Relaxed structures from a DFT study of H at the Σ5 (310)[001] symmetric tilt grain boundary in fcc Rh

They can include metastable forms and reference structures, such as a clean host or a free molecule. Learned potentials proposed many of the starting structures, and made any amorphous part.

A slab (HRh151), relaxed in r2SCAN with the first 24 atoms held:
152
Lattice="7.6012 6.0093 0 -7.6012 6.0093 0 0 0 35.29" pbc="T T F"
Rh -1.902 2.07 15.888
Rh 1.899 2.069 15.888
Rh -1.902 8.079 15.888
Rh 1.899 8.079 15.888
Rh -3.802 3.863 16.633
Rh -0.002 3.863 16.633
Rh 3.799 3.863 16.633
Rh -0.002 9.872 16.633
Rh -5.702 5.768 17.058
Rh -1.902 5.768 17.058
Rh 1.899 5.768 17.058
Rh 5.699 5.768 17.058
Rh -1.902 2.848 18.229
Rh 1.899 2.848 18.229
Rh -1.902 8.857 18.229
Rh 1.899 8.857 18.229
Rh -0.002 0.94 18.611
Rh -3.802 6.949 18.611
Rh -0.002 6.949 18.611
Rh 3.799 6.949 18.611
Rh -5.702 5.164 19.42
Rh -1.902 5.164 19.42
Rh 1.899 5.164 19.42
Rh 5.699 5.164 19.42
Rh -1.906 3.292 6.494
Rh 1.895 3.292 6.494
Rh -1.906 9.301 6.494
Rh 1.895 9.301 6.494
Rh -3.805 5.058 7.042
Rh -0.005 5.058 7.042
Rh 3.796 5.058 7.042
Rh -0.005 11.067 7.042
Rh -5.705 6.871 7.572
Rh -1.905 6.871 7.572
Rh 1.896 6.871 7.572
Rh 5.697 6.871 7.572
Rh -0.006 2.653 8.119
Rh -3.806 8.662 8.119
Rh -0.005 8.662 8.118
Rh 3.795 8.662 8.119
Rh -1.906 4.494 8.758
Rh 1.895 4.495 8.758
Rh -1.906 10.504 8.758
Rh 1.895 10.504 8.758
Rh -0.004 0.303 9.364
Rh -3.805 6.312 9.364
Rh -0.004 6.312 9.364
Rh 3.797 6.312 9.364
Rh -1.904 2.078 9.946
Rh 1.897 2.078 9.946
Rh -1.904 8.087 9.946
Rh 1.897 8.087 9.946
Rh -3.805 3.883 10.555
Rh -0.004 3.883 10.555
Rh 3.797 3.883 10.555
Rh -0.004 9.892 10.555
Rh -5.704 5.675 11.14
Rh -1.903 5.675 11.14
Rh 1.897 5.675 11.14
Rh 5.698 5.675 11.141
Rh -0.003 1.472 11.761
Rh -3.804 7.482 11.761
Rh -0.003 7.482 11.761
Rh 3.797 7.482 11.761
Rh -1.903 3.265 12.36
Rh 1.898 3.265 12.36
Rh -1.903 9.274 12.361
Rh 1.898 9.274 12.36
Rh -3.804 5.068 12.95
Rh -0.003 5.069 12.95
Rh 3.798 5.068 12.95
Rh -0.003 11.078 12.95
Rh -5.704 6.869 13.543
Rh -1.904 6.869 13.543
Rh 1.897 6.869 13.543
Rh 5.698 6.869 13.543
Rh -0.003 2.662 14.161
Rh -3.803 8.672 14.161
Rh -0.003 8.672 14.161
Rh 3.798 8.672 14.161
Rh -1.902 4.474 14.778
Rh 1.898 4.474 14.779
Rh -1.902 10.483 14.779
Rh 1.899 10.483 14.779
Rh -0.001 0.262 15.371
Rh -3.802 6.271 15.371
Rh -0.001 6.271 15.372
Rh 3.799 6.271 15.371
Rh -3.803 3.358 19.915
Rh 0 3.357 19.914
Rh 3.799 3.354 19.918
Rh -0.001 9.363 19.917
Rh -1.902 1.559 20.495
Rh 1.899 1.558 20.496
Rh -1.902 7.571 20.496
Rh 1.899 7.567 20.496
Rh -3.803 5.758 21.124
Rh -0.003 5.758 21.125
Rh 3.8 5.754 21.128
Rh -0.005 11.764 21.127
Rh -1.904 3.952 21.744
Rh 1.899 3.951 21.747
Rh 1.895 9.96 21.747
Rh -1.904 9.955 21.768
Rh 0 2.151 22.33
Rh -3.803 8.158 22.337
Rh -0.003 8.158 22.337
Rh 3.795 8.16 22.33
Rh -5.703 6.36 22.92
Rh -1.902 6.359 22.919
Rh 1.897 6.361 22.921
Rh 5.698 6.361 22.91
Rh -3.804 4.565 23.52
Rh -0.003 4.564 23.521
Rh 3.788 4.565 23.546
Rh 0.006 10.575 23.545
Rh -1.903 2.758 24.135
Rh 1.9 2.753 24.147
Rh -1.904 8.766 24.147
Rh 1.894 8.763 24.148
Rh -0.004 0.968 24.722
Rh -3.798 6.97 24.739
Rh -0.012 6.969 24.738
Rh 3.797 6.978 24.723
Rh -5.701 5.173 25.334
Rh -1.905 5.176 25.344
Rh 1.894 5.174 25.334
Rh 5.697 5.175 25.345
Rh -3.801 3.394 25.913
Rh -0.008 3.395 25.913
Rh 3.798 3.384 25.932
Rh -0.007 9.394 25.932
Rh -1.905 1.565 26.514
Rh 1.906 1.582 26.526
Rh 1.884 7.591 26.526
Rh -1.905 7.549 26.555
Rh -3.782 5.746 27.166
Rh -0.03 5.746 27.166
Rh 3.796 5.747 27.153
Rh -0.005 11.757 27.154
Rh -1.905 3.93 27.66
Rh 1.872 3.96 27.709
Rh -1.904 9.959 27.719
Rh 1.919 9.968 27.708
Rh 0 2.137 28.232
Rh 3.791 8.147 28.233
Rh -3.807 8.138 28.256
Rh -0.004 8.139 28.256
Rh -5.696 6.378 28.772
Rh 1.886 6.378 28.771
Rh 5.695 6.402 28.791
H -1.904 8.65 28.839

A slab (HRh152), relaxed in r2SCAN with the first 24 atoms held:
153
Lattice="7.6012 6.0093 0 -7.6012 6.0093 0 0 0 35.29" pbc="T T F"
Rh -1.902 2.07 15.888
Rh 1.899 2.069 15.888
Rh -1.902 8.079 15.888
Rh 1.899 8.079 15.888
Rh -3.802 3.863 16.633
Rh -0.002 3.863 16.633
Rh 3.799 3.863 16.633
Rh -0.002 9.872 16.633
Rh -5.702 5.768 17.058
Rh -1.902 5.768 17.058
Rh 1.899 5.768 17.058
Rh 5.699 5.768 17.058
Rh -1.902 2.848 18.229
Rh 1.899 2.848 18.229
Rh -1.902 8.857 18.229
Rh 1.899 8.857 18.229
Rh -0.002 0.94 18.611
Rh -3.802 6.949 18.611
Rh -0.002 6.949 18.611
Rh 3.799 6.949 18.611
Rh -5.702 5.164 19.42
Rh -1.902 5.164 19.42
Rh 1.899 5.164 19.42
Rh 5.699 5.164 19.42
H 1.041 6.198 6.19
Rh -1.913 3.285 6.494
Rh 1.901 3.265 6.492
Rh -1.901 9.299 6.495
Rh 1.897 9.318 6.491
Rh -0.011 5.047 7.014
Rh 3.81 5.048 7.042
Rh -3.805 5.057 7.044
Rh -0.004 11.071 7.044
Rh 1.906 6.873 7.531
Rh -5.704 6.872 7.573
Rh -1.91 6.872 7.575
Rh 5.697 6.872 7.575
Rh -0.009 2.644 8.12
Rh -3.801 8.658 8.123
Rh -0.003 8.672 8.127
Rh 3.79 8.664 8.12
Rh -1.908 4.495 8.759
Rh 1.895 4.489 8.752
Rh -1.908 10.505 8.759
Rh 1.897 10.504 8.761
Rh -0.003 0.298 9.37
Rh -3.802 6.31 9.367
Rh -0.003 6.309 9.356
Rh 3.797 6.312 9.364
Rh -1.906 2.077 9.946
Rh 1.896 2.077 9.946
Rh -1.902 8.087 9.948
Rh 1.895 8.085 9.945
Rh -3.811 3.88 10.56
Rh -0.004 3.881 10.55
Rh 3.794 3.884 10.553
Rh -0.002 9.893 10.556
Rh -5.703 5.676 11.143
Rh -1.901 5.673 11.139
Rh 1.896 5.676 11.135
Rh 5.699 5.673 11.146
Rh -0.003 1.474 11.762
Rh -3.803 7.482 11.762
Rh -0.001 7.481 11.756
Rh 3.796 7.479 11.76
Rh -1.904 3.264 12.36
Rh 1.898 3.265 12.36
Rh -1.903 9.273 12.361
Rh 1.899 9.277 12.369
Rh -0.003 5.067 12.949
Rh -0.005 11.078 12.95
Rh -3.801 5.07 12.951
Rh 3.797 5.067 12.95
Rh -5.704 6.869 13.543
Rh -1.902 6.869 13.542
Rh 1.897 6.867 13.542
Rh 5.697 6.869 13.544
Rh -0.003 2.663 14.162
Rh -3.804 8.672 14.161
Rh -0.002 8.67 14.16
Rh 3.799 8.672 14.161
Rh -1.902 4.474 14.779
Rh 1.899 4.473 14.779
Rh -1.901 10.482 14.779
Rh 1.897 10.483 14.778
Rh -0.001 0.263 15.373
Rh -3.801 6.271 15.371
Rh -0.002 6.271 15.37
Rh 3.799 6.271 15.371
Rh -3.802 3.355 19.917
Rh -0.001 3.355 19.917
Rh 3.8 3.355 19.917
Rh -0.001 9.364 19.917
Rh -1.902 1.559 20.497
Rh 1.899 1.559 20.497
Rh -1.902 7.568 20.497
Rh 1.899 7.568 20.497
Rh -3.804 5.757 21.127
Rh -0.003 5.757 21.127
Rh 3.798 5.757 21.127
Rh -0.003 11.767 21.127
Rh -1.904 3.952 21.748
Rh 1.897 3.952 21.748
Rh -1.904 9.961 21.748
Rh 1.897 9.961 21.748
Rh -0.003 2.15 22.333
Rh -3.803 8.159 22.333
Rh -0.003 8.16 22.333
Rh 3.798 8.159 22.333
Rh -5.703 6.359 22.925
Rh -1.903 6.359 22.925
Rh 1.898 6.359 22.925
Rh 5.699 6.359 22.925
Rh -3.804 4.565 23.526
Rh -0.003 4.565 23.526
Rh 3.797 4.565 23.526
Rh -0.003 10.574 23.526
Rh -1.903 2.757 24.146
Rh 1.897 2.757 24.146
Rh -1.904 8.767 24.146
Rh 1.897 8.767 24.146
Rh -0.004 0.966 24.731
Rh -3.805 6.975 24.731
Rh -0.004 6.975 24.731
Rh 3.797 6.975 24.731
Rh -5.704 5.17 25.341
Rh -1.904 5.17 25.341
Rh 1.897 5.17 25.341
Rh 5.697 5.17 25.341
Rh -3.805 3.395 25.922
Rh -0.004 3.395 25.922
Rh 3.797 3.395 25.922
Rh -0.004 9.404 25.922
Rh -1.905 1.577 26.529
Rh 1.895 1.577 26.529
Rh -1.906 7.587 26.529
Rh 1.895 7.587 26.529
Rh -3.806 5.745 27.168
Rh -0.005 5.745 27.168
Rh 3.795 5.745 27.168
Rh -0.006 11.754 27.168
Rh -1.905 3.954 27.713
Rh 1.896 3.954 27.713
Rh -1.905 9.963 27.713
Rh 1.896 9.963 27.713
Rh -0.005 2.141 28.245
Rh -3.806 8.15 28.245
Rh -0.005 8.15 28.245
Rh 3.796 8.15 28.245
Rh -5.706 6.385 28.793
Rh -1.905 6.385 28.793
Rh 1.895 6.385 28.793
Rh 5.696 6.385 28.793

A slab (HRh152), relaxed in r2SCAN with the first 24 atoms held:
153
Lattice="7.6012 6.0093 0 -7.6012 6.0093 0 0 0 35.29" pbc="T T F"
Rh -1.902 2.07 15.888
Rh 1.899 2.069 15.888
Rh -1.902 8.079 15.888
Rh 1.899 8.079 15.888
Rh -3.802 3.863 16.633
Rh -0.002 3.863 16.633
Rh 3.799 3.863 16.633
Rh -0.002 9.872 16.633
Rh -5.702 5.768 17.058
Rh -1.902 5.768 17.058
Rh 1.899 5.768 17.058
Rh 5.699 5.768 17.058
Rh -1.902 2.848 18.229
Rh 1.899 2.848 18.229
Rh -1.902 8.857 18.229
Rh 1.899 8.857 18.229
Rh -0.002 0.94 18.611
Rh -3.802 6.949 18.611
Rh -0.002 6.949 18.611
Rh 3.799 6.949 18.611
Rh -5.702 5.164 19.42
Rh -1.902 5.164 19.42
Rh 1.899 5.164 19.42
Rh 5.699 5.164 19.42
H 2.749 6.202 6.19
Rh -1.908 3.292 6.496
Rh 1.892 3.268 6.493
Rh -1.897 9.296 6.495
Rh 1.895 9.32 6.492
Rh -3.804 5.064 7.045
Rh -0.017 5.052 7.043
Rh 3.802 5.05 7.015
Rh -0.003 11.069 7.045
Rh 1.888 6.878 7.532
Rh -5.705 6.875 7.574
Rh -1.903 6.875 7.576
Rh 5.704 6.875 7.577
Rh -0.008 2.651 8.123
Rh -3.8 8.656 8.121
Rh 0.002 8.666 8.121
Rh 3.796 8.674 8.128
Rh -1.9 4.498 8.76
Rh 1.896 4.491 8.754
Rh -1.902 10.507 8.759
Rh 1.896 10.507 8.762
Rh -0.005 0.303 9.367
Rh -3.803 6.309 9.371
Rh -0.002 6.314 9.365
Rh 3.797 6.312 9.357
Rh -1.904 2.081 9.949
Rh 1.899 2.08 9.947
Rh -1.9 8.089 9.946
Rh 1.9 8.087 9.948
Rh -3.804 3.886 10.557
Rh 0.001 3.886 10.554
Rh 3.799 3.884 10.551
Rh 0.005 9.892 10.561
Rh -5.703 5.678 11.143
Rh -1.903 5.676 11.146
Rh 1.9 5.678 11.136
Rh 5.697 5.676 11.139
Rh -0.002 1.474 11.762
Rh -3.802 7.485 11.763
Rh 0 7.481 11.761
Rh 3.797 7.483 11.758
Rh -1.901 3.265 12.362
Rh 1.9 3.267 12.361
Rh -1.9 9.275 12.36
Rh 1.898 9.279 12.37
Rh 3.799 5.069 12.949
Rh -3.799 5.071 12.95
Rh -0.001 5.069 12.951
Rh -0.004 11.081 12.951
Rh -5.703 6.87 13.544
Rh -1.902 6.87 13.544
Rh 1.899 6.869 13.543
Rh 5.697 6.871 13.542
Rh -0.002 2.664 14.161
Rh -3.803 8.674 14.162
Rh -0.002 8.673 14.162
Rh 3.798 8.672 14.161
Rh -1.901 4.474 14.78
Rh 1.899 4.474 14.78
Rh -1.902 10.484 14.779
Rh 1.901 10.484 14.778
Rh -0.001 0.263 15.372
Rh -3.801 6.272 15.373
Rh -0.001 6.272 15.372
Rh 3.8 6.271 15.371
Rh -3.802 3.355 19.916
Rh -0.001 3.355 19.916
Rh 3.8 3.355 19.916
Rh -0.001 9.364 19.916
Rh -1.902 1.559 20.497
Rh 1.899 1.559 20.497
Rh -1.902 7.568 20.497
Rh 1.899 7.568 20.497
Rh -3.803 5.757 21.127
Rh -0.003 5.757 21.127
Rh 3.798 5.757 21.127
Rh -0.003 11.767 21.126
Rh -1.904 3.951 21.747
Rh 1.897 3.951 21.747
Rh -1.903 9.961 21.747
Rh 1.897 9.961 21.747
Rh -0.003 2.15 22.332
Rh -3.803 8.159 22.333
Rh -0.003 8.159 22.332
Rh 3.798 8.159 22.332
Rh -5.703 6.359 22.924
Rh -1.903 6.359 22.925
Rh 1.898 6.359 22.924
Rh 5.699 6.359 22.925
Rh -3.804 4.565 23.526
Rh -0.003 4.565 23.526
Rh 3.797 4.565 23.525
Rh -0.003 10.574 23.525
Rh -1.903 2.757 24.145
Rh 1.897 2.757 24.145
Rh -1.904 8.766 24.145
Rh 1.897 8.766 24.145
Rh -0.004 0.966 24.73
Rh -3.805 6.975 24.73
Rh -0.004 6.975 24.73
Rh 3.797 6.975 24.73
Rh -5.705 5.17 25.34
Rh -1.904 5.17 25.34
Rh 1.897 5.17 25.34
Rh 5.697 5.17 25.34
Rh -3.805 3.395 25.921
Rh -0.004 3.395 25.921
Rh 3.797 3.395 25.921
Rh -0.004 9.404 25.921
Rh -1.905 1.577 26.528
Rh 1.895 1.577 26.527
Rh -1.905 7.586 26.528
Rh 1.895 7.586 26.527
Rh -3.806 5.744 27.167
Rh -0.005 5.745 27.167
Rh 3.795 5.744 27.167
Rh -0.005 11.754 27.167
Rh -1.905 3.953 27.712
Rh 1.896 3.953 27.712
Rh -1.905 9.963 27.712
Rh 1.896 9.963 27.712
Rh -0.005 2.14 28.243
Rh -3.806 8.15 28.243
Rh -0.005 8.15 28.243
Rh 3.796 8.15 28.243
Rh -5.706 6.384 28.791
Rh -1.905 6.384 28.791
Rh 1.895 6.384 28.791
Rh 5.696 6.384 28.791

A slab (HRh152), relaxed in r2SCAN with the first 24 atoms held:
153
Lattice="7.6012 6.0093 0 -7.6012 6.0093 0 0 0 35.29" pbc="T T F"
Rh -1.902 2.07 15.888
Rh 1.899 2.069 15.888
Rh -1.902 8.079 15.888
Rh 1.899 8.079 15.888
Rh -3.802 3.863 16.633
Rh -0.002 3.863 16.633
Rh 3.799 3.863 16.633
Rh -0.002 9.872 16.633
Rh -5.702 5.768 17.058
Rh -1.902 5.768 17.058
Rh 1.899 5.768 17.058
Rh 5.699 5.768 17.058
Rh -1.902 2.848 18.229
Rh 1.899 2.848 18.229
Rh -1.902 8.857 18.229
Rh 1.899 8.857 18.229
Rh -0.002 0.94 18.611
Rh -3.802 6.949 18.611
Rh -0.002 6.949 18.611
Rh 3.799 6.949 18.611
Rh -5.702 5.164 19.42
Rh -1.902 5.164 19.42
Rh 1.899 5.164 19.42
Rh 5.699 5.164 19.42
Rh -1.906 3.291 6.494
Rh 1.895 3.291 6.494
Rh -1.906 9.3 6.494
Rh 1.895 9.3 6.494
Rh -3.805 5.056 7.043
Rh -0.005 5.056 7.042
Rh 3.796 5.056 7.042
Rh -0.005 11.065 7.042
Rh -5.705 6.869 7.573
Rh -1.905 6.869 7.573
Rh 1.896 6.869 7.573
Rh 5.697 6.869 7.573
Rh -0.005 2.651 8.119
Rh -3.806 8.661 8.119
Rh -0.005 8.66 8.119
Rh 3.795 8.66 8.119
Rh -1.906 4.493 8.758
Rh 1.895 4.493 8.758
Rh -1.906 10.502 8.758
Rh 1.895 10.502 8.758
Rh -0.004 0.301 9.365
Rh -3.805 6.311 9.365
Rh -0.004 6.311 9.365
Rh 3.797 6.311 9.365
Rh -1.904 2.076 9.946
Rh 1.897 2.076 9.946
Rh -1.904 8.086 9.946
Rh 1.897 8.085 9.946
Rh -3.805 3.881 10.555
Rh -0.004 3.881 10.555
Rh 3.797 3.881 10.555
Rh -0.004 9.891 10.555
Rh -5.704 5.674 11.141
Rh -1.903 5.674 11.141
Rh 1.897 5.674 11.141
Rh 5.698 5.674 11.141
Rh -0.003 1.471 11.761
Rh -3.804 7.481 11.761
Rh -0.003 7.481 11.761
Rh 3.797 7.481 11.761
Rh -1.903 3.264 12.361
Rh 1.898 3.264 12.361
Rh -1.903 9.273 12.361
Rh 1.898 9.273 12.361
Rh -3.803 5.068 12.95
Rh -0.003 5.068 12.951
Rh 3.798 5.068 12.951
Rh -0.003 11.077 12.95
Rh -5.704 6.868 13.543
Rh -1.904 6.868 13.543
Rh 1.897 6.868 13.543
Rh 5.697 6.868 13.543
Rh -0.003 2.662 14.162
Rh -3.803 8.671 14.161
Rh -0.003 8.671 14.161
Rh 3.798 8.671 14.161
Rh -1.902 4.473 14.779
Rh 1.899 4.473 14.779
Rh -1.902 10.483 14.779
Rh 1.899 10.483 14.779
Rh -0.001 0.261 15.371
Rh -3.802 6.27 15.371
Rh -0.001 6.271 15.372
Rh 3.799 6.271 15.371
Rh -3.802 3.355 19.917
Rh -0.001 3.355 19.917
Rh 3.8 3.355 19.917
Rh -0.001 9.364 19.916
Rh -1.901 1.558 20.497
Rh 1.899 1.559 20.496
Rh -1.902 7.567 20.497
Rh 1.899 7.567 20.5
Rh -3.805 5.757 21.127
Rh -0.003 5.757 21.127
Rh 3.798 5.757 21.127
Rh -0.002 11.767 21.126
Rh -1.903 3.952 21.747
Rh 1.897 3.951 21.748
Rh -1.904 9.961 21.747
Rh 1.897 9.958 21.751
Rh -0.003 2.15 22.334
Rh -3.803 8.159 22.334
Rh -0.006 8.16 22.333
Rh 3.801 8.159 22.333
Rh -5.703 6.36 22.925
Rh -1.902 6.358 22.926
Rh 1.898 6.359 22.92
Rh 5.698 6.358 22.926
Rh -3.802 4.567 23.525
Rh -0.003 4.563 23.526
Rh 3.797 4.563 23.526
Rh -0.005 10.576 23.526
Rh -1.905 2.756 24.145
Rh 1.897 2.759 24.148
Rh -1.902 8.765 24.145
Rh 1.897 8.771 24.14
Rh -0.004 0.967 24.733
Rh -3.805 6.976 24.732
Rh 0 6.972 24.731
Rh 3.793 6.973 24.732
Rh -5.704 5.171 25.34
Rh -1.9 5.17 25.341
Rh 1.897 5.166 25.342
Rh 5.694 5.171 25.341
Rh -3.805 3.396 25.919
Rh -0.004 3.398 25.925
Rh 3.797 3.398 25.925
Rh -0.004 9.405 25.919
Rh -1.907 1.579 26.531
Rh 1.895 1.58 26.53
Rh -1.903 7.588 26.532
Rh 1.895 7.59 26.509
Rh -3.804 5.745 27.165
Rh 0.003 5.753 27.164
Rh 3.787 5.753 27.163
Rh -0.007 11.754 27.166
Rh -1.906 3.957 27.711
Rh -1.904 9.966 27.711
Rh 1.896 9.96 27.71
Rh 1.896 3.914 27.755
Rh -0.015 2.131 28.247
Rh -3.795 8.14 28.246
Rh 0.001 8.149 28.242
Rh 3.79 8.149 28.241
Rh -5.706 6.374 28.792
Rh -1.901 6.379 28.792
Rh 1.896 6.422 28.842
Rh 5.691 6.379 28.792
H 1.899 4.724 29.273

A slab (HRh152), relaxed in r2SCAN with the first 24 atoms held:
153
Lattice="7.6012 6.0093 0 -7.6012 6.0093 0 0 0 35.29" pbc="T T F"
Rh -1.902 2.07 15.888
Rh 1.899 2.069 15.888
Rh -1.902 8.079 15.888
Rh 1.899 8.079 15.888
Rh -3.802 3.863 16.633
Rh -0.002 3.863 16.633
Rh 3.799 3.863 16.633
Rh -0.002 9.872 16.633
Rh -5.702 5.768 17.058
Rh -1.902 5.768 17.058
Rh 1.899 5.768 17.058
Rh 5.699 5.768 17.058
Rh -1.902 2.848 18.229
Rh 1.899 2.848 18.229
Rh -1.902 8.857 18.229
Rh 1.899 8.857 18.229
Rh -0.002 0.94 18.611
Rh -3.802 6.949 18.611
Rh -0.002 6.949 18.611
Rh 3.799 6.949 18.611
Rh -5.702 5.164 19.42
Rh -1.902 5.164 19.42
Rh 1.899 5.164 19.42
Rh 5.699 5.164 19.42
H -0.909 4.48 5.642
Rh -1.9 3.288 6.485
Rh 1.915 3.28 6.493
Rh -1.908 9.307 6.494
Rh 1.887 9.299 6.49
Rh -3.82 5.058 7.046
Rh -0.003 5.066 7.014
Rh 3.8 5.06 7.045
Rh -0.007 11.067 7.043
Rh -5.708 6.867 7.574
Rh -1.916 6.882 7.577
Rh 1.901 6.874 7.577
Rh 5.692 6.867 7.574
Rh -0.001 2.655 8.119
Rh -3.812 8.665 8.121
Rh -0.006 8.66 8.121
Rh 3.785 8.66 8.109
Rh -1.908 4.493 8.749
Rh 1.899 4.494 8.757
Rh -1.905 10.498 8.764
Rh 1.894 10.5 8.758
Rh -0.007 0.305 9.363
Rh -3.807 6.313 9.369
Rh -0.006 6.308 9.355
Rh 3.796 6.314 9.365
Rh -1.907 2.079 9.943
Rh 1.894 2.078 9.948
Rh -1.903 8.084 9.945
Rh 1.885 8.083 9.956
Rh -3.804 3.881 10.551
Rh -0.005 3.884 10.551
Rh 3.8 3.881 10.562
Rh -0.006 9.892 10.557
Rh -5.706 5.674 11.14
Rh -1.902 5.673 11.136
Rh 1.895 5.672 11.139
Rh 5.697 5.676 11.141
Rh -0.005 1.473 11.761
Rh -3.804 7.48 11.763
Rh -0.002 7.484 11.77
Rh 3.795 7.482 11.761
Rh -1.903 3.264 12.359
Rh 1.897 3.264 12.361
Rh -1.906 9.274 12.359
Rh 1.9 9.275 12.362
Rh -3.802 5.069 12.948
Rh -0.004 5.067 12.95
Rh 3.796 5.069 12.952
Rh -0.004 11.078 12.95
Rh -5.706 6.868 13.542
Rh -1.902 6.868 13.541
Rh 1.897 6.868 13.543
Rh 5.697 6.869 13.543
Rh -0.003 2.663 14.162
Rh -3.804 8.671 14.161
Rh -0.005 8.673 14.161
Rh 3.798 8.672 14.161
Rh -1.902 4.474 14.778
Rh 1.899 4.474 14.78
Rh -1.903 10.484 14.781
Rh 1.899 10.483 14.779
Rh -0.001 0.261 15.371
Rh -3.803 6.271 15.372
Rh -0.002 6.271 15.372
Rh 3.799 6.272 15.372
Rh -3.802 3.355 19.917
Rh -0.001 3.355 19.917
Rh 3.8 3.355 19.917
Rh -0.001 9.364 19.917
Rh -1.902 1.558 20.497
Rh 1.899 1.558 20.497
Rh -1.902 7.568 20.497
Rh 1.899 7.568 20.497
Rh -3.803 5.757 21.127
Rh -0.003 5.757 21.127
Rh 3.798 5.757 21.127
Rh -0.003 11.766 21.127
Rh -1.903 3.951 21.748
Rh 1.897 3.951 21.748
Rh -1.903 9.96 21.748
Rh 1.897 9.96 21.748
Rh -0.003 2.15 22.333
Rh -3.803 8.159 22.333
Rh -0.003 8.159 22.333
Rh 3.798 8.159 22.333
Rh -5.703 6.358 22.925
Rh -1.903 6.358 22.925
Rh 1.898 6.358 22.925
Rh 5.699 6.358 22.925
Rh -3.804 4.564 23.526
Rh -0.003 4.564 23.526
Rh 3.798 4.564 23.526
Rh -0.003 10.574 23.526
Rh -1.903 2.757 24.146
Rh 1.897 2.757 24.146
Rh -1.903 8.766 24.146
Rh 1.897 8.766 24.146
Rh -0.004 0.965 24.731
Rh -3.804 6.974 24.731
Rh -0.004 6.974 24.731
Rh 3.797 6.974 24.731
Rh -5.704 5.169 25.341
Rh -1.904 5.169 25.341
Rh 1.897 5.17 25.341
Rh 5.697 5.169 25.341
Rh -3.805 3.394 25.922
Rh -0.004 3.394 25.922
Rh 3.797 3.394 25.922
Rh -0.004 9.403 25.922
Rh -1.905 1.576 26.529
Rh 1.895 1.576 26.529
Rh -1.905 7.586 26.529
Rh 1.895 7.586 26.529
Rh -3.806 5.744 27.168
Rh -0.005 5.744 27.168
Rh 3.795 5.744 27.168
Rh -0.005 11.754 27.168
Rh -1.905 3.953 27.714
Rh 1.896 3.953 27.714
Rh -1.905 9.962 27.714
Rh 1.896 9.962 27.714
Rh -0.005 2.14 28.245
Rh -3.805 8.149 28.245
Rh -0.005 8.149 28.245
Rh 3.796 8.149 28.245
Rh -5.706 6.384 28.793
Rh -1.905 6.384 28.793
Rh 1.895 6.384 28.793
Rh 5.696 6.384 28.793
